Relaxed structures: amorphous Sb26Ge21Te53

A learned potential made each cell by melting and quenching, and DFT then relaxed it at 0 K.

A cell of the glass, with its volume free (21 Ge, 26 Sb and 53 Te atoms), relaxed in r2SCAN+rVV10:
100
Lattice="14.904 0 0 0 14.904 0 0 0 14.904" pbc="T T T"
Sb 8.917 1.846 0.111
Te 1.435 1.009 0.348
Te 12.332 1.82 0.336
Te 3.31 4.746 0.684
Ge 14.615 2.961 0.784
Te 11.112 13.075 0.833
Te 7.446 11.379 1
Sb 4.111 8.847 1.574
Sb 13.88 13.145 1.623
Ge 5.81 14.201 1.607
Te 8.612 4.115 1.909
Sb 4.61 1.819 2.094
Sb 5.421 6.282 2.1
Te 11.902 6.98 2.193
Ge 9.857 8.752 2.331
Sb 2.361 12.462 2.305
Sb 1.463 6.035 2.726
Te 13.482 10.576 2.91
Te 8.172 14.849 3.005
Ge 7.028 2.282 3.138
Ge 11.266 4.196 3.119
Te 1.911 9.813 3.172
Te 14.71 3.791 3.265
Sb 6.147 10.11 3.299
Sb 10.706 11.188 3.457
Te 7.924 7.684 3.693
Te 4.751 12.791 3.795
Te 14.032 14.551 4.193
Te 3.494 5.28 4.485
Te 11.134 1.587 4.727
Te 3.082 1.421 5.044
Te 0.016 7.451 5.133
Ge 12.97 12.192 5.247
Te 10.449 5.479 5.45
Te 6.762 3.334 5.549
Te 7.993 11.869 5.558
Sb 1.968 13.737 5.67
Te 11.371 9.462 5.818
Ge 9.389 3.155 5.99
Te 4.282 9.067 5.958
Sb 5.452 0.585 6.421
Ge 2.216 6.646 6.583
Sb 8.898 14.332 6.616
Te 0.113 11.197 6.826
Sb 13.118 4.801 6.996
Sb 12.38 1.997 7.366
Ge 13.899 8.773 7.372
Te 1.144 4.201 7.542
Sb 8.394 7.919 7.519
Te 4.159 13.033 7.61
Te 11.464 13.428 7.695
Te 0.496 0.107 7.775
Ge 5.76 7.981 7.847
Te 5.009 5.519 7.903
Ge 10.612 10.917 7.9
Sb 2.944 10.218 8.316
Sb 7.961 10.734 8.329
Te 9.782 2.546 8.484
Te 4.351 1.986 8.677
Ge 7.25 4.545 9.109
Te 7.617 13.932 9.137
Te 1.096 8.101 9.156
Ge 14.235 12.772 9.166
Ge 2.769 14.646 9.422
Sb 12.496 5.231 9.833
Te 12.141 10.025 9.865
Te 8.422 6.755 10.058
Te 4.942 9.206 10.094
Sb 0.456 5.069 10.169
Ge 6.078 1.445 10.728
Te 1.59 11.906 10.714
Te 0.57 2.161 10.792
Sb 10.098 14.078 10.797
Sb 12.618 2.37 10.885
Te 3.641 5.218 11.198
Ge 0.208 9.591 11.446
Te 8.345 10.215 11.36
Te 6.172 4.072 11.636
Ge 10.697 11.532 11.582
Te 13.121 14.199 11.713
Sb 6.518 12.359 11.885
Te 3.977 0.336 12.132
Te 9.424 3.059 12.513
Te 12.81 7.785 12.881
Ge 0.543 13.477 12.856
Sb 2.468 2.596 13.049
Te 8.528 13.842 13.209
Ge 12.003 3.691 13.277
Ge 3.664 6.456 13.546
Te 1.974 8.563 13.471
Te 0.041 4.835 13.831
Sb 11.735 10.672 14.039
Te 14.593 11.161 14.045
Sb 5.368 10.762 14.078
Te 6.123 7.162 14.167
Te 6.113 1.775 14.51
Sb 10.905 6.321 14.502
Te 3.499 12.852 14.636
Te 9.136 8.664 14.703
Ge 14.695 7.432 14.86

A cell of the glass, with its volume free (21 Ge, 26 Sb and 53 Te atoms), relaxed in r2SCAN+rVV10:
100
Lattice="14.9058 0 0 0 14.9058 0 0 0 14.9058" pbc="T T T"
Sb 4.657 13.983 0.049
Sb 8.123 6.713 0.333
Te 1.087 13.446 0.381
Te 12.354 5.418 0.499
Ge 0.019 4.429 0.574
Sb 8.305 11.059 0.595
Te 3.019 3.125 0.837
Sb 2.181 8.913 0.875
Te 14.346 1.888 1.098
Te 13.246 10.675 1.112
Te 6.48 8.754 1.45
Te 6.558 4.495 1.489
Ge 9.893 14.776 1.69
Te 9.656 2.482 1.824
Ge 0.832 11.353 2.04
Sb 3.964 5.198 2.592
Te 7.567 13.899 2.628
Te 3.507 0.24 2.663
Te 10.092 10.794 2.814
Te 0.716 5.663 2.861
Ge 12.023 6.749 3
Te 12.115 14.158 2.984
Te 9.312 6.281 3.051
Te 4.899 11.335 3.111
Ge 12.551 1.962 3.283
Sb 5.847 1.636 3.833
Sb 3.737 8.945 4.126
Sb 7.954 8.633 4.163
Te 14.825 8.792 4.26
Te 0.427 12.848 4.271
Ge 8.94 12.567 4.419
Te 0.023 1.669 4.693
Te 4.019 3.56 4.922
Ge 14.682 4.223 4.917
Te 12.114 4.816 4.922
Sb 3.556 13.2 4.857
Te 9.151 1.914 5.25
Te 5.712 7.236 5.254
Sb 12.336 8.077 5.713
Ge 0.547 10.752 5.864
Sb 10.329 14.357 5.931
Te 11.729 10.93 6.057
Te 5.618 0.007 6.16
Te 7.497 11.229 6.163
Te 3.067 10.304 6.56
Te 9.429 7.733 6.739
Sb 1.836 7.321 6.897
Te 0.708 4.707 7.296
Te 6.956 4.515 7.382
Te 12.52 1.736 7.516
Ge 9.63 10.232 7.737
Sb 8.105 13.855 7.804
Te 1.675 14.178 7.894
Sb 8.112 1.944 8.12
Sb 14.02 10.963 8.138
Sb 14.181 8.061 8.184
Te 3.253 1.52 8.542
Te 5.023 12.001 8.708
Te 3.906 7.203 8.927
Ge 10.573 2.486 9.08
Ge 8.217 6.235 9.092
Ge 4.616 4.637 9.22
Te 10.792 5.121 9.208
Sb 13.008 14.649 9.564
Te 10.349 13.445 9.83
Te 1.434 10.459 10.01
Ge 2.741 12.856 10.01
Sb 0.973 2.282 10.097
Te 11.399 8.956 10.274
Te 7.641 9.304 10.468
Sb 5.153 14.738 10.782
Te 7.212 1.749 10.971
Te 14.721 6.899 11.004
Ge 5.525 10.854 10.968
Te 6.436 5.163 11.221
Sb 10.995 0.982 11.288
Te 2.59 4.101 11.571
Ge 11.486 5.367 11.845
Ge 9.812 10.568 11.794
Sb 3.766 8.856 11.86
Te 13.398 3.437 12.035
Te 13.093 12.234 12.1
Te 1.015 0.313 12.161
Ge 12.523 7.72 12.369
Sb 6.4 7.677 12.488
Te 6.543 12.771 12.479
Sb 0.981 11.727 12.843
Te 9.413 4.134 12.952
Sb 3.649 1.013 13.05
Ge 0.883 5.475 13.101
Ge 12.767 1.474 13.816
Sb 14.752 9.302 14.039
Te 9.993 9.174 14.144
Ge 5.232 3.412 14.18
Te 3.113 6.621 14.223
Te 3.807 10.58 14.173
Te 9.952 13.565 14.278
Ge 11.092 3.127 14.687
Sb 12.882 13.364 14.679
Te 6.651 1.076 14.841

A cell of the glass, with its volume free (21 Ge, 26 Sb and 53 Te atoms), relaxed in r2SCAN+rVV10:
100
Lattice="14.9461 0 0 0 14.9461 0 0 0 14.9461" pbc="T T T"
Ge 13.942 6.822 0.003
Te 8.198 7.41 0.157
Sb 7.261 4.714 0.396
Te 3.633 8.129 0.523
Ge 12.111 11.966 0.606
Te 14.274 0.863 1.034
Sb 3.409 1.838 1.405
Te 10.498 4.3 1.474
Te 10.14 10.482 1.515
Te 1.909 4.202 1.598
Ge 14.154 3.507 1.76
Te 1.88 12.746 1.811
Ge 6.134 8.133 1.914
Sb 10.233 6.991 2.288
Ge 4.362 11.61 2.337
Te 14.787 9.051 2.381
Sb 9.105 14.092 2.351
Te 7.438 1.497 2.484
Sb 2.353 7.799 3.033
Te 13.06 12.678 2.961
Te 5.863 5.755 3.093
Ge 9.577 2.734 3.343
Te 11.211 0.709 3.569
Te 7.532 9.544 3.847
Te 5.203 13.764 3.763
Sb 2.544 0.426 3.89
Ge 11.247 10.895 4.034
Sb 0.673 11.315 3.978
Te 12.882 6.177 4.054
Sb 8.305 6.92 4.534
Te 3.376 10.051 4.466
Te 14.831 1.969 4.581
Sb 1.546 4.367 4.783
Ge 12.551 8.746 4.892
Te 3.768 2.686 5.276
Te 8.921 12.751 5.548
Te 9.024 3.842 5.622
Te 3.716 6.526 6.185
Ge 6.165 13.026 6.305
Sb 12.489 4.658 6.416
Te 10.41 8.356 6.496
Te 14.753 8.593 6.505
Te 1.279 13.693 6.501
Te 12.681 12.068 6.566
Ge 10.694 14.612 6.625
Ge 8.859 1.508 6.978
Te 6.341 0.673 7.053
Ge 0.504 1.798 7.191
Te 0.246 4.603 7.42
Sb 5.755 9.019 7.423
Sb 5.373 4.74 7.722
Ge 10.091 11.186 7.686
Ge 2.535 11.216 7.842
Ge 12.18 6.849 8.131
Te 12.92 1.348 8.248
Ge 13.71 10.302 8.165
Sb 2.899 0.216 8.309
Te 7.264 6.801 8.264
Sb 2.056 7.037 8.519
Te 7.466 10.682 9.047
Sb 14.115 13.683 9.113
Te 4.275 12.789 9.166
Te 9.938 13.68 9.212
Te 8.775 2.718 9.33
Te 3.776 9.184 9.453
Te 10.269 5.847 9.669
Te 3.617 5.003 9.901
Te 11.738 9.925 9.891
Te 0.637 11.026 9.855
Te 14.147 6.513 10.326
Sb 7.507 0.441 10.443
Ge 12.936 2.78 10.611
Te 0.731 2.582 10.651
Sb 1.362 14.74 10.739
Sb 8.467 8.729 10.918
Sb 12.032 12.86 11.057
Te 4.988 1.58 11.628
Ge 5.95 4.215 11.596
Ge 11.978 5.388 11.669
Ge 13.686 8.782 11.83
Te 5.951 8.04 12.024
Te 12.824 0.602 12.233
Sb 6.962 12.394 12.211
Te 8.693 4.216 12.734
Te 9.251 10.814 12.73
Te 3.022 11.48 12.659
Sb 8.901 1.387 12.917
Sb 1.552 3.5 13.288
Te 1.024 7.669 13.276
Te 11.768 7.687 13.466
Sb 5.432 10.33 13.592
Te 13.872 11.605 13.64
Te 4.788 4.827 13.948
Te 13.813 4.149 14.038
Sb 6.31 1.289 14.231
Sb 1.664 0.786 14.306
Ge 11.896 1.477 14.596
Sb 1.4 10.274 14.718
Te 10.574 13.985 14.704
Te 6.459 13.459 14.847

A cell of the glass, with its volume free (21 Ge, 26 Sb and 53 Te atoms), relaxed in r2SCAN+rVV10:
100
Lattice="14.9517 0 0 0 14.9517 0 0 0 14.9517" pbc="T T T"
Te 10.396 5.189 0.574
Te 11.168 9.896 0.81
Sb 12.642 2.348 0.933
Ge 0.819 4.787 0.949
Te 7.625 8.216 1.044
Te 2.759 8.806 1.131
Ge 4.211 13.605 1.229
Te 10.344 14.258 1.292
Sb 7.18 2.175 1.378
Ge 0.103 9.537 1.386
Te 5.067 5.421 1.605
Te 14.227 0.054 1.681
Te 2.719 1.815 1.87
Ge 12.556 6.734 2.007
Sb 8.443 12.395 2.264
Te 6.527 14.562 2.427
Te 0.661 11.962 2.741
Sb 8.66 5.604 2.845
Te 13.466 4.289 2.891
Sb 4.944 3.028 3.148
Te 4.499 11.654 3.106
Ge 12.29 13.954 3.105
Sb 2.312 6.686 3.21
Sb 12.973 11.366 3.532
Te 9.194 2.805 3.684
Sb 0.765 2.021 3.94
Te 14.778 7.89 3.936
Te 10.524 6.614 4.742
Te 7.431 9.156 4.75
Ge 10.136 9.439 4.772
Te 9.233 12.825 4.949
Te 12.088 0.682 5.117
Te 2.334 4.078 5.282
Te 3.854 8.079 5.267
Te 6.475 5.358 5.366
Te 4.949 0.717 5.554
Sb 5.057 12.834 5.61
Sb 1.745 10.209 5.675
Te 1.533 14.915 5.753
Ge 7.364 11.405 6.193
Sb 13.931 11.728 6.193
Sb 7.773 3.002 6.279
Ge 14.001 14.401 6.399
Ge 8.124 7.151 6.758
Sb 0.68 6.693 6.888
Sb 10.381 4.041 7.213
Te 12.911 7.282 7.174
Te 13.834 3.101 7.39
Te 3.094 12.009 7.428
Sb 4.406 5.443 7.584
Te 10.078 9.514 7.607
Sb 1.64 2.762 7.857
Sb 0.696 9.227 8.24
Ge 4.57 0.771 8.301
Ge 4.967 9.512 8.259
Ge 8.511 11.61 8.445
Te 7.019 14.442 8.444
Sb 12.42 10.966 8.599
Te 10.977 13.503 8.585
Ge 13.425 14.591 8.807
Te 5.688 3.212 8.92
Te 6.256 7.136 8.955
Te 9.987 6.076 9.144
Te 1.706 5.264 9.293
Te 10.243 2.095 9.372
Ge 12.791 6.043 9.623
Te 2.933 8.935 9.921
Te 14.872 12.71 9.956
Sb 13.349 2.04 10.099
Te 6.729 10.536 10.259
Ge 6.239 13.125 10.53
Te 1.264 1.577 10.882
Te 13.345 8.326 10.932
Te 3.822 13.893 10.952
Ge 10.349 14.178 11.424
Sb 9.59 4.014 11.465
Ge 7.164 1.513 12.026
Ge 0.233 14.363 12.029
Te 11.004 11.576 12.11
Te 9.268 7.958 12.211
Sb 6.469 5.604 12.438
Te 12.096 4.694 12.477
Te 7.624 13.855 12.622
Sb 3.427 11.623 12.657
Te 12.773 0.22 12.768
Te 5.249 8.089 12.884
Ge 12.042 7.396 13.069
Te 2.421 4.974 13.344
Sb 2.459 7.821 13.358
Te 9.387 1.92 13.484
Te 14.861 10.762 13.63
Te 5.151 1.777 14.02
Sb 8.94 10.122 14.07
Ge 4.843 4.389 14.156
Ge 8.383 6.446 14.218
Sb 1.417 13.083 14.176
Te 14.885 2.833 14.28
Sb 12.427 12.217 14.457
Te 5.379 11.674 14.657
Te 14.302 6.857 14.841

A cell of the glass, with its volume free (21 Ge, 26 Sb and 53 Te atoms), relaxed in r2SCAN+rVV10:
100
Lattice="14.8386 0 0 0 14.8386 0 0 0 14.8386" pbc="T T T"
Te 9.166 1.385 0.025
Te 4.113 10.723 0.084
Ge 0.466 2.792 0.241
Te 8.132 9.598 0.422
Te 14.77 10.787 0.36
Te 1.904 14.226 0.628
Te 8.67 5.453 0.713
Ge 0.051 6.821 0.82
Sb 10.713 3.465 1.228
Te 5.238 2.411 1.299
Te 4.907 6.912 1.547
Ge 10.126 7.996 1.603
Ge 12.903 12.413 1.615
Ge 2.163 11.663 1.834
Ge 7.404 1.024 1.974
Te 13.589 1.65 1.966
Te 1.652 4.724 1.983
Sb 5.761 9.583 2.049
Te 6.391 13.417 2.013
Sb 9.216 11.893 2.23
Te 1.345 8.777 2.739
Te 11.649 10.258 2.699
Te 10.707 14.436 2.875
Sb 6.487 4.35 3.098
Te 12.402 6.126 3.1
Ge 0.765 0.056 3.186
Sb 14.473 4.211 3.966
Sb 3.33 6.79 3.964
Te 14.366 12.595 4.023
Ge 7.818 2.156 4.15
Sb 10.43 2.621 4.192
Te 8.54 6.809 4.171
Sb 3.895 1.403 4.626
Ge 5.929 12.889 4.621
Te 3.258 13.449 4.624
Te 8.31 10.712 4.764
Ge 10.578 5.264 4.948
Sb 14.558 8.465 5.005
Te 4.655 4.5 5.243
Sb 11.499 12.994 5.189
Ge 7.023 0.191 5.522
Te 1.273 1.83 5.565
Te 5.068 8.679 5.553
Ge 10.371 9.107 5.767
Te 0.884 6.032 5.926
Sb 1.844 10.126 6.222
Te 13.117 0.071 6.535
Sb 6.907 6.561 6.533
Te 9.153 14.193 6.872
Te 5.29 1.41 7.167
Sb 11.071 1.818 7.295
Te 12.935 4.062 7.478
Ge 10.889 5.983 7.456
Sb 3.063 8.004 7.745
Te 11.281 10.977 7.719
Sb 8.185 11.471 7.779
Te 5.269 12.199 7.81
Te 8.715 8.409 7.86
Te 8.788 4.301 8.071
Te 0.364 11.224 8.322
Sb 2.367 0.412 8.361
Te 2.263 3.216 8.83
Sb 13.307 8.961 8.762
Te 5.229 5.728 9.186
Te 14.475 0.799 9.635
Te 0.768 7.019 9.657
Te 7.529 0.428 9.814
Te 4.223 9.49 9.92
Ge 5.688 13.451 10.076
Ge 12.902 4.218 10.159
Te 12.869 13.41 10.242
Ge 7.62 5.315 10.274
Te 11.634 6.55 10.289
Sb 4.729 2.881 10.495
Ge 1.342 10.002 10.696
Te 11.168 2.315 10.835
Te 8.752 11.309 10.83
Te 3.684 0.167 10.973
Sb 3.685 6.983 11.407
Te 13.371 9.927 11.418
Sb 0.537 4.142 11.519
Sb 8.451 7.546 11.494
Sb 9.341 13.984 11.744
Sb 6.138 11.6 12.022
Te 2.194 12.203 12.023
Te 7.583 3.435 12.115
Ge 14.183 7.392 12.131
Sb 0.476 1.401 12.387
Te 3.518 3.962 12.846
Ge 12.948 13.734 12.866
Sb 10.2 5.813 13.075
Te 6.069 7.431 13.056
Sb 12.542 1.538 13.261
Te 7.205 13.727 13.562
Te 1.598 7.926 13.654
Ge 0.358 12.9 13.719
Te 11.204 12.115 13.819
Ge 6.044 4.667 14.033
Te 13.771 4.728 13.955
Te 11.577 8.064 14.175

A cell of the glass, with its volume free (21 Ge, 26 Sb and 53 Te atoms), relaxed in r2SCAN+rVV10:
100
Lattice="14.8779 0 0 0 14.8779 0 0 0 14.8779" pbc="T T T"
Sb 8.598 0.103 0.037
Te 8.735 5.793 0.13
Ge 5.246 7.416 0.307
Sb 6.19 3.767 0.443
Sb 13.235 12.453 0.62
Te 6.875 12.896 1.057
Te 2.461 4.969 1.32
Te 2.829 13.025 1.293
Ge 2.552 2.418 1.882
Te 12.84 4.965 1.984
Sb 0.007 1.536 2.054
Te 7.68 2.004 2.097
Te 10.93 8.353 2.083
Te 0.002 9.345 2.126
Ge 4.965 14.636 2.082
Ge 10.19 3.343 2.176
Sb 9.477 10.881 2.193
Te 11.298 0.869 2.286
Ge 4.998 4.961 2.837
Te 6.485 8.55 3.218
Sb 3.833 11.059 3.155
Sb 0.475 5.78 3.401
Te 11.523 12.444 3.357
Te 0.782 13.996 3.377
Ge 12.848 8.867 3.748
Sb 8.655 6.785 3.852
Te 4.199 2.544 3.998
Ge 11.913 1.456 4.826
Te 0.124 3.331 4.819
Te 4.795 13.185 4.768
Te 10.448 3.723 4.908
Te 1.626 10.608 4.884
Te 3.074 6.678 5.077
Sb 7.42 12.21 5.097
Te 6.924 4.845 5.166
Te 13.181 6.917 5.441
Te 12.711 10.845 5.426
Ge 8.249 2.217 5.913
Sb 6.593 9.537 5.934
Te 14.162 14.397 5.939
Te 9.281 8.653 5.963
Te 9.887 14.736 5.971
Sb 2.588 3.799 6.235
Ge 5.489 6.724 6.732
Sb 1.656 12.853 6.677
Te 5.941 0.671 6.948
Ge 14.287 8.939 7.03
Ge 1.717 7.623 7.255
Sb 7.65 13.478 7.763
Te 2.395 1.29 8.035
Te 12.981 2.782 8.143
Sb 11.778 14.491 8.109
Sb 10.928 4.752 8.181
Ge 8.907 2.942 8.257
Te 4.956 4.542 8.268
Te 0.888 5.26 8.475
Te 4.492 12.138 8.49
Te 3.764 8.41 8.63
Te 10.778 11.882 8.626
Te 8.106 6.564 8.667
Te 12.506 8.272 8.927
Te 0.428 11.469 8.858
Ge 4.784 1.653 9.282
Te 9.704 0.906 9.838
Ge 3.14 5.904 10.029
Sb 7.313 4.209 10.059
Te 7.108 10.207 10.115
Ge 4.625 14.178 10.146
Sb 1.01 2.654 10.178
Ge 2.732 11.089 10.317
Sb 9 8.199 10.812
Sb 12.044 2.247 10.902
Sb 13.709 6.267 10.92
Te 10.493 4.755 11.105
Te 1.108 8.041 11.119
Ge 13.484 9.946 11.06
Ge 11.769 11.949 11.081
Te 13.391 14.12 11.152
Sb 6.893 13.558 11.463
Te 3.108 3.471 11.699
Te 2.619 13.532 11.744
Sb 5.009 9.845 12.202
Te 5.289 6.166 12.61
Te 6.979 1.208 12.841
Te 9.772 12.546 12.773
Te 12.336 8.08 12.855
Te 14.621 4.285 13.028
Ge 7.704 7.101 12.984
Te 0.053 11.177 13.448
Sb 4.905 12.581 13.378
Sb 1.54 7.054 13.719
Te 11.131 1.872 13.766
Ge 12.905 14.625 13.762
Te 0.451 0.619 14.235
Sb 12.063 4.643 14.163
Te 7.05 9.381 14.224
Ge 14.443 8.764 14.423
Sb 11.022 10.793 14.587
Te 4.126 1.588 14.809
Te 3.208 9.19 14.775
